Relaxed structures: F-43m AlAs(110) on P-4m2 InGaP2(112) [zincblende (110)]

2 cells of AlAs(110) on 1 of InGaP2(112), with [001] along [1-10]; the film is strained by +0.1% and −0.6% in the plane and +0.3% along its normal. The learned potential PET-MAD placed the film on the substrate, for up to three pairs of terminations. DFT then relaxed up to 6 Å on each side of the interface, with the rest of the substrate held and the rest of the film rigid, and the same atoms of each slab alone.

The strained slab of F-43m AlAs(110) alone (18 Al and 18 As atoms), relaxed in r2SCAN+rVV10:
36
Lattice="5.6352 0 0 0 8.0219 0 0 0 30.24" pbc="T T F"
As 1.327 3.992 6.863
As 1.327 8.003 6.863
Al 2.487 1.986 7.545
Al 2.487 5.997 7.545
Al 0.11 3.992 9.001
Al 0.11 8.003 9.001
As 4.327 1.986 9.11
As 4.327 5.997 9.11
Al 2.899 1.987 11.122
As 1.475 3.992 11.078
Al 2.899 5.997 11.122
As 1.475 8.003 11.078
As 4.319 1.986 13.109
Al 0.093 3.991 13.109
As 4.319 5.997 13.109
Al 0.093 8.002 13.109
Al 2.91 1.986 15.118
As 1.501 3.991 15.118
Al 2.91 5.997 15.118
As 1.501 8.002 15.118
As 4.319 1.986 17.127
Al 0.093 3.991 17.127
As 4.319 5.997 17.127
Al 0.093 8.002 17.127
Al 2.893 1.988 19.111
Al 2.893 5.999 19.111
As 1.473 3.993 19.154
As 1.473 8.004 19.154
As 4.325 1.983 21.116
As 4.325 5.994 21.116
Al 0.106 3.989 21.233
Al 0.106 8 21.233
Al 2.478 1.987 22.679
Al 2.478 5.998 22.679
As 1.327 3.989 23.362
As 1.327 8 23.362
